Relaxed point defects in NaAuPbIn3 (Cmcm)

Each is one defect in a periodic cell, named by the atoms that it adds and removes. Nearby atoms may have rearranged, and its site needn't be the most stable one. Unless it was free, the lattice is the bulk crystal's, which may come from another functional.

One interstitial H atom (Au6HIn18Na6Pb6), relaxed in r2SCAN with the lattice free:
37
Lattice="-0.0001 -0.0282 7.8221 6.8769 -8.653 0.0302 0.0001 17.3059 -0.0602" pbc="T T T"
In 2.319 11.945 0.282
In 0.006 3.125 0.392
In 4.632 3.125 0.393
H 2.319 6.66 0.529
Na 0.148 6.403 1.836
Na 4.49 6.403 1.836
In 2.319 0.91 1.873
In 0.049 9.763 1.934
In 4.589 9.763 1.934
Au 0.037 12.585 1.898
Au 4.601 -4.721 1.958
Na 2.319 -2.31 2.01
Au 2.319 3.664 2.106
In 2.319 11.862 3.495
In 6.841 -5.491 3.597
In 4.674 3.162 3.567
Pb 2.319 8.675 3.821
Pb 0.022 -0.009 3.91
Pb 4.616 -0.009 3.91
In 6.863 5.496 4.245
In 4.652 -3.157 4.275
In 2.319 5.478 4.268
Na 2.319 2.202 5.715
In 0.052 7.551 5.764
In 4.586 7.551 5.764
Na 0.034 10.928 5.817
Na 4.605 10.927 5.817
Au 2.319 13.513 5.759
In 2.319 -1.013 5.929
Au 0.009 4.738 5.888
Au 4.629 4.738 5.888
In 2.319 5.03 7.436
In 0.035 14.125 7.402
In 4.603 -3.181 7.462
Pb 2.319 8.851 7.646
Pb 4.693 -0.03 7.802
Pb 6.822 8.623 7.772
